Relaxed crystal structures

Bi2ZnO6 (P-31m), relaxed in r2SCAN:
{"group": "P-31m", "cell": {"a": 5.455, "c": 4.472}, "sites": [["Zn", "1a", 0, 0, 0], ["Bi", "2d", "1/3", "2/3", 0.5], ["O", "6k", 0.3397, 0, 0.2506]]}

NaBiO3 (Cmcm), relaxed in r2SCAN:
{"group": "Cmcm", "cell": {"a": 3.179, "b": 10.717, "c": 7.743}, "sites": [["Na", "4c", 0, 0.2623, 0.25], ["Bi", "4a", 0, 0, 0], ["O", "4c", 0, 0.9233, 0.25], ["O", "8f", 0, 0.6265, 0.4451]]}
